Relaxed point defects in PbTeO4 (Pbcn)

Each is one defect in a periodic cell, named by the atoms that it adds and removes. Nearby atoms may have rearranged, and its site needn't be the most stable one. Unless it was free, the lattice is the bulk crystal's, which may come from another functional.

Te in place of one O atom (O63Pb16Te17, charge -4), loosely relaxed in r2SCAN:
96
Lattice="11.5847 0 0 5.7924 0 -10.1117 0 13.0384 0" pbc="T T T"
O 6.662 7.576 -9.87
O 12.743 7.089 -9.752
O 13.423 0.591 -9.737
O 7.201 0.075 -9.491
Te 8.218 3.561 -9.454
O 13.24 10.817 -9.492
O 12.979 4.312 -9.445
O 7.516 10.514 -9.385
Pb 11.508 2.212 -8.931
Te 5.746 5.643 -8.854
Pb 14.532 8.732 -8.882
Te 11.804 5.606 -8.799
Te 8.566 12.001 -8.824
Te 14.396 12.111 -8.834
Pb 5.883 1.838 -8.664
Pb 8.563 8.596 -8.668
O 16.17 4.299 -8.182
O 15.594 10.827 -8.191
O 9.73 10.718 -8.05
O 10.658 7 -7.97
O 9.617 0.486 -7.916
O 15.426 0.476 -7.878
O 10.839 4.284 -7.938
O 4.713 7.068 -7.843
O 13.281 12.478 -7.279
O 12.843 6.1 -7.212
O 6.931 6.137 -7.139
O 13.215 2.195 -6.954
O 12.74 8.796 -6.959
O 7.667 12.29 -7.015
O 6.898 8.861 -6.867
O 7.359 2.037 -6.717
Pb 8.744 4.249 -6.36
Pb 14.603 4.226 -6.393
Te 8.666 0.794 -6.262
Te 14.343 0.847 -6.302
Te 5.809 7.45 -6.277
Te 11.617 7.45 -6.345
Pb 11.466 10.809 -6.337
Pb 5.743 10.856 -6.163
O 10.343 8.679 -5.77
O 3.96 2.121 -5.662
O 9.854 2.144 -5.732
O 4.581 8.69 -5.616
O 10.582 5.957 -5.468
O 4.889 5.925 -5.36
O 3.77 12.408 -5.427
O 9.773 12.473 -5.303
O 13.234 0.439 -4.777
O 12.577 7.163 -4.677
O 7.684 0.513 -4.581
O 6.888 7.209 -4.641
O 13.334 10.633 -4.573
O 7.329 4.442 -4.359
O 12.795 4.464 -4.314
O 7.471 10.861 -4.259
Pb 11.697 2.263 -3.816
Te 6.044 5.635 -3.805
Te 11.508 5.71 -3.78
Te 2.734 12.028 -3.791
Pb 2.812 8.689 -3.694
Te 8.709 12.148 -3.687
Pb 8.667 8.805 -3.624
Pb 5.78 2.053 -3.518
O 4.931 4.238 -3.273
O 10.392 4.338 -3.197
O 3.954 10.727 -3.153
O 9.893 10.856 -3.095
O 3.895 0.341 -2.987
O 10.376 7.093 -2.953
O 9.796 0.549 -2.802
O 4.835 6.939 -2.842
O 2.259 2.539 -2.635
O 1.576 12.377 -2.377
Pb 2.95 4.715 -2.062
O 7.001 6.011 -2.141
O 12.458 6.134 -2.127
O 12.436 8.914 -2.144
O 7.653 12.547 -2.089
O 7.607 2.26 -1.862
O 6.954 8.735 -1.848
Te 3.055 1.275 -1.406
O 4.754 2.121 -1.325
Pb 8.803 4.359 -1.262
Te 11.364 7.629 -1.286
Te 8.738 0.935 -1.206
Te 5.838 7.388 -1.228
Pb 5.56 10.87 -1.24
Pb 11.7 11.021 -1.096
O 10.072 8.9 -0.85
O 9.966 2.194 -0.603
O 4.578 8.638 -0.65
O 10.308 6.234 -0.371
O 4.917 5.862 -0.312
O 9.713 12.505 -0.28
O 3.915 12.259 -0.191

Te in place of one O atom (O63Pb16Te17, charge +3, atomic moments summing to 0.8 μB), loosely relaxed in r2SCAN:
96
Lattice="11.5847 0 0 5.7924 0 -10.1117 0 13.0384 0" pbc="T T T"
O 12.52 7.063 -9.781
O 6.712 7.356 -9.796
O 13.391 0.495 -9.745
O 7.763 0.813 -9.678
O 12.609 4.289 -9.447
O 13.232 10.773 -9.421
O 7.437 10.988 -9.416
Te 8.794 2.967 -8.984
Te 5.774 5.594 -8.921
Te 11.476 5.651 -8.892
Pb 14.505 8.649 -8.883
Pb 8.587 8.711 -8.873
Pb 5.358 2.157 -8.8
Te 14.448 12.048 -8.849
Te 8.737 12.154 -8.822
Pb 11.965 2.066 -8.704
O 10.139 4.31 -8.286
O 16.007 4.296 -8.307
O 9.905 10.831 -8.282
O 15.638 10.768 -8.234
O 15.55 0.485 -7.973
O 9.907 0.51 -7.922
O 4.79 6.98 -7.906
O 10.44 7.022 -7.925
O 12.514 5.878 -7.255
O 7.817 2.325 -7.156
O 6.92 5.932 -7.171
O 13.454 12.523 -7.222
O 7.735 12.616 -7.205
O 12.776 8.659 -6.954
O 13.421 2.221 -6.947
O 7.084 8.682 -6.862
Pb 14.597 4.378 -6.378
Pb 5.831 10.74 -6.384
Pb 11.601 10.769 -6.382
Te 8.873 0.92 -6.303
Te 14.569 0.879 -6.31
Te 5.881 7.352 -6.321
Te 11.565 7.4 -6.33
O 4.237 2.185 -5.857
Pb 8.659 4.51 -5.792
O 10.015 2.258 -5.719
O 4.705 8.664 -5.699
O 10.392 8.715 -5.73
O 4.797 5.896 -5.429
O 10.542 5.967 -5.394
O 3.998 12.481 -5.393
O 9.832 12.528 -5.363
O 7.738 0.697 -4.753
O 13.508 0.615 -4.701
O 12.61 7.049 -4.7
O 6.88 6.958 -4.646
O 7.484 10.942 -4.466
O 13.276 10.879 -4.425
O 6.983 4.224 -4.218
O 12.846 4.386 -4.055
Pb 5.839 2.1 -3.762
Pb 11.566 2.22 -3.779
Te 5.758 5.579 -3.783
Pb 2.814 8.759 -3.78
Pb 8.648 8.779 -3.847
Te 2.9 12.143 -3.804
Te 8.686 12.184 -3.8
Te 11.519 5.694 -3.718
O 4.545 4.209 -3.342
O 10.274 4.358 -3.274
O 9.831 10.863 -3.176
O 4.048 10.845 -3.143
O 3.977 0.575 -2.858
O 4.622 6.945 -2.898
O 10.422 7.126 -2.905
O 9.729 0.586 -2.843
O 1.816 12.548 -2.196
O 7.581 12.549 -2.223
O 6.724 5.903 -2.124
O 12.479 6.088 -2.078
Pb 2.744 4.483 -1.965
O 12.582 8.842 -2.023
O 1.754 2.247 -1.938
O 6.86 8.679 -1.944
O 7.46 2.229 -1.806
Pb 11.5 10.905 -1.352
Te 2.872 0.897 -1.319
Te 8.635 0.893 -1.258
Te 5.674 7.402 -1.295
Pb 5.748 10.768 -1.272
Pb 8.621 4.402 -1.235
Te 11.429 7.584 -1.246
O 4.477 8.708 -0.736
O 10.223 8.919 -0.747
O 9.799 2.197 -0.563
O 4.027 2.287 -0.581
O 4.609 5.953 -0.363
O 3.91 12.544 -0.373
O 9.667 12.474 -0.359
O 10.354 6.185 -0.34

Te in place of one O atom (O63Pb16Te17, charge +1, atomic moments summing to 0.7 μB), loosely relaxed in r2SCAN:
96
Lattice="11.5847 0 0 5.7924 0 -10.1117 0 13.0384 0" pbc="T T T"
O 13.407 0.531 -9.784
O 7.663 0.562 -9.777
O 12.682 7.14 -9.828
O 6.84 7.254 -9.811
O 12.868 4.379 -9.464
O 7.533 10.821 -9.51
O 13.337 10.794 -9.534
Pb 5.479 2.041 -8.975
Pb 11.705 2.183 -8.957
Te 11.698 5.715 -8.872
Te 8.712 12.126 -8.893
Te 14.484 12.11 -8.905
Te 5.845 5.53 -8.836
Pb 8.644 8.713 -8.818
Pb 14.589 8.716 -8.846
Te 8.535 3.49 -8.289
O 16.156 4.19 -8.264
O 10.547 4.339 -8.264
O 9.924 10.844 -8.307
O 15.718 10.857 -8.3
O 15.521 0.558 -7.976
O 10.631 7.124 -7.953
O 9.76 0.536 -7.933
O 4.786 6.952 -7.933
O 12.744 6.052 -7.265
O 7.666 12.429 -7.258
O 13.438 12.475 -7.297
O 7.402 2.089 -7.064
O 6.875 5.973 -7.058
O 13.275 2.185 -7.014
O 6.992 8.73 -6.854
O 12.851 8.798 -6.899
Pb 14.529 4.3 -6.394
Pb 11.574 10.855 -6.362
Te 8.674 0.846 -6.34
Te 14.442 0.886 -6.348
Te 5.801 7.391 -6.301
Te 11.667 7.485 -6.326
Pb 5.782 10.788 -6.303
O 4.578 8.697 -5.769
O 4.047 2.18 -5.73
O 9.754 2.208 -5.68
O 10.455 8.764 -5.716
Pb 8.709 4.535 -5.478
O 10.644 6.027 -5.454
O 4.655 5.971 -5.38
O 3.875 12.47 -5.446
O 9.71 12.481 -5.393
O 7.571 0.53 -4.761
O 13.361 0.544 -4.757
O 12.71 7.075 -4.707
O 6.747 7.039 -4.603
O 7.457 10.828 -4.396
O 13.204 10.844 -4.394
O 6.76 4.244 -4.252
O 12.805 4.312 -4.337
Pb 11.605 2.223 -3.809
Te 11.636 5.661 -3.792
Pb 2.835 8.753 -3.815
Pb 8.679 8.75 -3.81
Te 2.831 12.132 -3.818
Te 8.632 12.141 -3.795
Pb 5.68 2.133 -3.699
Te 5.627 5.635 -3.748
O 10.341 4.365 -3.33
O 4.418 4.3 -3.193
O 4.028 10.844 -3.203
O 9.809 10.849 -3.155
O 3.883 0.532 -2.95
O 9.663 0.59 -2.914
O 10.539 7.07 -2.914
O 4.594 7.044 -2.823
O 6.718 5.958 -2.158
O 1.798 12.537 -2.197
O 7.566 12.533 -2.201
O 12.612 5.963 -2.144
O 6.89 8.741 -1.982
O 12.671 8.763 -2.006
O 1.697 2.247 -1.883
O 7.426 2.248 -1.834
Pb 2.95 4.319 -1.453
Te 2.889 0.916 -1.304
Te 8.622 0.926 -1.303
Pb 8.663 4.422 -1.268
Te 5.739 7.464 -1.279
Te 11.547 7.462 -1.256
Pb 5.738 10.83 -1.296
Pb 11.571 10.818 -1.314
O 4.184 2.207 -0.9
O 9.805 2.251 -0.686
O 10.326 8.78 -0.719
O 4.57 8.759 -0.641
O 10.489 6.044 -0.357
O 3.964 12.533 -0.395
O 9.734 12.565 -0.392
O 4.755 6.006 -0.314

Te in place of one O atom (O63Pb16Te17, charge -1, atomic moments summing to 0.7 μB), loosely relaxed in r2SCAN:
96
Lattice="11.5847 0 0 5.7924 0 -10.1117 0 13.0384 0" pbc="T T T"
O 7.583 0.428 -9.776
O 13.401 0.501 -9.814
O 12.684 7.115 -9.778
O 6.602 7.439 -9.776
O 13.265 10.776 -9.482
O 12.882 4.333 -9.423
O 7.426 10.722 -9.389
Te 8.373 4.138 -9.143
Te 5.646 5.627 -8.93
Pb 14.508 8.738 -8.869
Te 14.434 12.095 -8.889
Pb 5.726 2.039 -8.756
Pb 11.625 2.222 -8.831
Te 11.712 5.665 -8.832
Pb 8.57 8.664 -8.774
Te 8.641 12.041 -8.822
O 16.045 4.227 -8.331
O 15.627 10.833 -8.213
O 10.633 4.337 -8.053
O 15.469 0.549 -8.022
O 9.678 10.739 -7.952
O 9.64 0.558 -7.929
O 4.655 6.955 -7.86
O 10.632 7.079 -7.937
O 13.35 12.526 -7.313
O 6.845 5.968 -7.191
O 12.771 6.059 -7.232
O 7.545 12.48 -7.222
O 13.262 2.236 -6.992
O 6.951 8.699 -6.892
O 12.821 8.778 -6.878
O 7.281 2.123 -6.66
Pb 14.563 4.314 -6.475
Te 14.427 0.893 -6.396
Te 8.613 0.86 -6.31
Te 5.805 7.337 -6.304
Te 11.65 7.45 -6.311
Pb 5.77 10.76 -6.274
Pb 11.521 10.827 -6.295
Pb 8.713 4.304 -5.994
O 4.084 2.195 -5.871
O 9.796 2.174 -5.698
O 4.601 8.622 -5.685
O 10.415 8.704 -5.705
O 3.886 12.459 -5.586
O 4.809 5.851 -5.379
O 10.625 5.955 -5.438
O 9.726 12.485 -5.425
O 13.436 0.595 -4.765
O 7.642 0.447 -4.653
O 6.853 7.042 -4.661
O 12.642 7.101 -4.654
O 7.524 10.79 -4.403
O 13.348 10.889 -4.389
O 7.13 4.303 -4.272
O 12.855 4.4 -4.157
Pb 5.829 2.056 -4.07
Pb 11.61 2.185 -3.759
Te 5.867 5.574 -3.767
Pb 8.654 8.721 -3.794
Pb 2.869 8.81 -3.77
Te 8.723 12.085 -3.795
Te 2.996 12.2 -3.843
Te 11.547 5.69 -3.744
O 4.745 4.162 -3.273
O 10.347 4.344 -3.251
O 4.16 10.818 -3.305
O 9.95 10.802 -3.252
O 4.134 0.519 -3.163
O 9.78 0.507 -2.882
O 4.712 6.919 -2.859
O 10.431 7.116 -2.933
O 7.69 12.426 -2.176
O 1.976 12.57 -2.232
Pb 2.781 4.453 -2.055
O 6.869 5.946 -2.142
O 12.463 6.087 -2.065
O 12.575 8.849 -2.038
O 7.506 2.155 -1.912
O 1.666 2.27 -1.918
O 6.926 8.688 -1.947
Te 8.695 0.865 -1.287
Pb 8.676 4.277 -1.285
Te 5.776 7.4 -1.268
Te 11.397 7.61 -1.267
Pb 5.699 10.837 -1.318
Pb 11.656 10.964 -1.342
Te 2.951 1.017 -1.223
O 10.194 8.96 -0.809
O 9.894 2.154 -0.653
O 4.556 8.691 -0.71
O 10.27 6.223 -0.369
O 9.728 12.452 -0.361
O 4.827 5.925 -0.321
O 4.009 12.189 -0.174
O 3.693 2.891 -0.025

Te in place of one O atom (O63Pb16Te17, charge -3, atomic moments summing to 0.7 μB), loosely relaxed in r2SCAN:
96
Lattice="11.5847 0 0 5.7924 0 -10.1117 0 13.0384 0" pbc="T T T"
O 12.718 7.057 -9.753
O 6.687 7.459 -9.825
O 13.443 0.564 -9.724
O 7.184 0.12 -9.495
Te 8.019 3.799 -9.475
O 13.238 10.81 -9.472
O 12.954 4.279 -9.444
O 7.513 10.551 -9.384
Pb 11.603 2.175 -8.926
Pb 14.495 8.725 -8.881
Te 11.751 5.57 -8.831
Te 5.747 5.679 -8.848
Te 8.556 12.047 -8.833
Te 14.411 12.09 -8.815
Pb 8.606 8.644 -8.663
Pb 5.837 1.829 -8.629
O 16.155 4.344 -8.201
O 15.599 10.797 -8.178
O 10.734 4.232 -8.054
O 9.755 10.775 -8.089
O 10.613 6.963 -7.98
O 15.451 0.444 -7.856
O 9.596 0.548 -7.945
O 4.708 7.101 -7.863
O 13.303 12.466 -7.254
O 12.778 6.032 -7.22
O 6.916 6.15 -7.183
O 13.246 2.185 -6.957
O 12.726 8.756 -6.978
O 7.668 12.314 -7.029
O 6.906 8.872 -6.882
O 7.381 2.065 -6.729
Pb 14.612 4.231 -6.387
Te 11.591 7.418 -6.363
Te 8.67 0.811 -6.265
Te 14.369 0.84 -6.283
Pb 8.735 4.246 -6.323
Te 5.807 7.476 -6.291
Pb 11.472 10.792 -6.332
Pb 5.752 10.875 -6.175
O 10.322 8.66 -5.798
O 3.984 2.122 -5.66
O 9.861 2.149 -5.717
O 4.585 8.713 -5.621
O 10.568 5.938 -5.459
O 4.9 5.945 -5.387
O 3.794 12.413 -5.384
O 9.779 12.475 -5.321
O 13.257 0.449 -4.756
O 6.911 7.208 -4.673
O 12.562 7.162 -4.69
O 7.688 0.513 -4.585
O 13.303 10.663 -4.515
O 7.342 4.442 -4.353
O 12.814 4.467 -4.311
O 7.481 10.852 -4.275
Pb 11.671 2.241 -3.812
Te 6.052 5.646 -3.829
Te 11.518 5.705 -3.781
Te 2.741 12.045 -3.76
Pb 2.824 8.699 -3.709
Te 8.716 12.141 -3.703
Pb 8.672 8.802 -3.626
Pb 5.787 2.055 -3.48
O 4.932 4.24 -3.344
O 10.406 4.336 -3.187
O 3.951 10.734 -3.128
O 9.906 10.85 -3.112
O 3.91 0.355 -2.928
O 4.84 6.947 -2.868
O 10.401 7.093 -2.928
O 9.803 0.538 -2.802
O 2.215 2.504 -2.625
O 1.615 12.441 -2.322
Pb 2.955 4.672 -2.169
O 6.999 6.012 -2.159
O 12.489 6.132 -2.137
O 12.522 8.889 -2.059
O 7.665 12.527 -2.092
O 7.602 2.234 -1.824
O 6.954 8.735 -1.842
Te 3.032 1.26 -1.388
O 4.671 2.231 -1.276
Pb 8.797 4.327 -1.255
Te 11.41 7.602 -1.277
Te 8.753 0.905 -1.2
Te 5.833 7.381 -1.238
Pb 5.56 10.858 -1.222
Pb 11.706 11.021 -1.1
O 10.13 8.863 -0.805
O 4.573 8.631 -0.655
O 9.97 2.173 -0.592
O 4.896 5.849 -0.355
O 10.366 6.177 -0.355
O 9.727 12.478 -0.268
O 3.886 12.326 -0.224

Te in place of one Pb atom (O64Pb15Te17, charge +2), loosely relaxed in r2SCAN:
96
Lattice="11.5847 0 0 5.7924 0 -10.1117 0 13.0384 0" pbc="T T T"
O 7.562 0.632 -9.795
O 6.899 6.74 -9.765
O 12.624 7.162 -9.771
O 13.584 0.635 -9.734
O 6.699 3.899 -9.573
O 12.736 4.394 -9.504
O 7.408 10.894 -9.462
O 13.394 10.902 -9.448
Te 5.592 2.328 -8.986
Pb 8.676 8.784 -8.976
Te 5.727 5.464 -8.888
Te 11.554 5.701 -8.872
Pb 11.541 2.297 -8.846
Pb 14.46 8.793 -8.758
Te 8.602 12.189 -8.842
Te 14.567 12.198 -8.81
O 16.202 3.914 -8.309
O 10.369 4.382 -8.275
O 9.763 10.855 -8.228
O 15.755 10.915 -8.18
O 9.652 0.592 -7.952
O 4.599 6.746 -7.958
O 10.507 7.159 -7.963
O 15.609 0.709 -7.912
O 6.739 5.7 -7.28
O 12.591 6.042 -7.246
O 7.55 12.534 -7.218
O 13.526 12.566 -7.222
O 6.858 8.542 -7.111
O 13.296 2.247 -6.856
O 7.401 2.263 -6.938
O 12.753 8.795 -6.938
Te 5.705 7.288 -6.384
Pb 11.557 10.898 -6.35
Te 8.602 0.953 -6.337
Te 14.527 0.966 -6.269
Pb 14.314 4.358 -6.254
Te 11.548 7.5 -6.339
Pb 5.782 10.752 -6.315
Pb 8.691 4.328 -6.217
O 4.489 8.599 -5.865
O 9.821 2.246 -5.756
O 10.393 8.827 -5.717
O 4.062 2.298 -5.584
O 4.709 5.879 -5.39
O 10.483 6.069 -5.429
O 4.005 12.545 -5.402
O 9.713 12.56 -5.424
O 6.807 7.032 -4.792
O 13.455 0.544 -4.695
O 7.651 0.621 -4.653
O 12.597 7.11 -4.717
O 12.729 4.356 -4.478
O 13.32 10.832 -4.433
O 6.984 4.314 -4.3
O 7.495 10.902 -4.348
Pb 11.608 2.216 -3.914
Pb 5.739 2.206 -3.79
Te 5.782 5.639 -3.774
Te 11.54 5.656 -3.837
Pb 2.887 8.731 -3.837
Pb 8.682 8.805 -3.819
Te 2.919 12.131 -3.803
Te 8.723 12.192 -3.789
O 10.344 4.336 -3.288
O 4.113 10.813 -3.22
O 9.902 10.868 -3.208
O 4.603 4.335 -3.124
O 3.972 0.512 -2.863
O 4.75 7.11 -2.904
O 9.884 0.589 -2.832
O 10.533 7.081 -2.836
O 12.609 5.894 -2.216
O 6.848 6.062 -2.188
O 1.848 12.482 -2.193
O 7.756 12.569 -2.126
O 1.76 2.236 -1.985
O 6.964 8.812 -1.914
O 7.813 2.294 -1.8
O 1.298 8.613 -1.748
Pb 8.587 4.493 -1.416
Te 2.875 0.911 -1.285
Pb 2.997 4.288 -1.334
Te 5.786 7.515 -1.278
Pb 11.654 10.759 -1.273
Pb 5.786 10.906 -1.329
Te 8.86 0.898 -1.219
Te 11.635 7.328 -1.24
O 4.095 2.211 -0.687
O 4.603 8.835 -0.693
O 10.512 8.608 -0.506
O 10.188 2.241 -0.446
O 10.511 5.808 -0.367
O 4.728 6.074 -0.382
O 3.878 12.512 -0.333
O 9.899 12.547 -0.293

Te in place of one Pb atom (O64Pb15Te17, charge +1, atomic moments summing to 0.9 μB), loosely relaxed in r2SCAN:
96
Lattice="11.5847 0 0 5.7924 0 -10.1117 0 13.0384 0" pbc="T T T"
O 7.615 0.616 -9.818
O 6.896 6.853 -9.809
O 12.629 7.125 -9.757
O 13.548 0.631 -9.739
O 6.674 3.726 -9.72
O 12.739 4.364 -9.495
O 7.443 10.889 -9.469
O 13.351 10.899 -9.463
Te 5.582 2.307 -9.03
Te 5.742 5.533 -8.869
Te 11.555 5.668 -8.865
Pb 8.663 8.782 -8.911
Te 8.633 12.192 -8.855
Pb 11.553 2.273 -8.848
Pb 14.48 8.776 -8.81
Te 14.527 12.186 -8.808
O 16.123 3.71 -8.283
O 10.363 4.355 -8.273
O 9.79 10.867 -8.217
O 15.703 10.887 -8.183
O 9.674 0.603 -7.957
O 10.509 7.127 -7.96
O 15.554 0.649 -7.892
O 4.649 6.906 -7.901
O 6.85 5.919 -7.196
O 12.596 6.008 -7.244
O 7.571 12.548 -7.24
O 13.458 12.545 -7.223
O 7.413 2.274 -6.956
O 6.92 8.681 -7.002
O 12.755 8.774 -6.949
O 13.267 2.234 -6.836
Te 8.61 0.966 -6.35
Te 14.487 0.932 -6.265
Pb 14.372 4.314 -6.259
Te 5.77 7.37 -6.338
Te 11.558 7.475 -6.345
Pb 5.788 10.8 -6.305
Pb 11.555 10.874 -6.328
Pb 8.669 4.349 -6.224
O 9.825 2.254 -5.752
O 4.565 8.677 -5.768
O 10.388 8.792 -5.727
O 4.023 2.25 -5.554
O 4.737 5.929 -5.381
O 10.495 6.04 -5.434
O 3.963 12.506 -5.409
O 9.712 12.57 -5.432
O 13.425 0.505 -4.685
O 7.643 0.629 -4.671
O 6.822 7.078 -4.708
O 12.608 7.093 -4.73
O 12.737 4.345 -4.47
O 13.304 10.802 -4.414
O 7.492 10.91 -4.353
O 6.984 4.325 -4.308
Pb 11.606 2.22 -3.916
Pb 5.743 2.215 -3.768
Te 5.783 5.649 -3.767
Te 11.549 5.652 -3.833
Pb 2.894 8.707 -3.83
Pb 8.684 8.804 -3.816
Te 2.911 12.101 -3.801
Te 8.717 12.205 -3.799
O 10.349 4.337 -3.273
O 4.103 10.785 -3.216
O 9.904 10.884 -3.226
O 4.597 4.337 -3.136
O 3.997 0.478 -2.882
O 4.747 7.103 -2.871
O 10.531 7.1 -2.884
O 9.859 0.592 -2.842
O 12.601 5.919 -2.218
O 6.843 6.031 -2.164
O 1.872 12.467 -2.185
O 7.735 12.569 -2.14
O 1.812 2.209 -2.036
O 6.984 8.782 -1.882
O 7.765 2.288 -1.818
O 1.248 8.663 -1.819
Pb 8.621 4.478 -1.393
Te 2.916 0.895 -1.301
Pb 2.96 4.262 -1.331
Te 11.601 7.377 -1.265
Te 5.79 7.493 -1.255
Pb 11.641 10.79 -1.289
Pb 5.802 10.883 -1.318
Te 8.834 0.906 -1.222
O 4.134 2.204 -0.719
O 4.619 8.817 -0.659
O 10.482 8.703 -0.581
O 10.139 2.225 -0.513
O 4.728 6.047 -0.37
O 10.465 5.958 -0.395
O 3.931 12.504 -0.339
O 9.854 12.534 -0.294
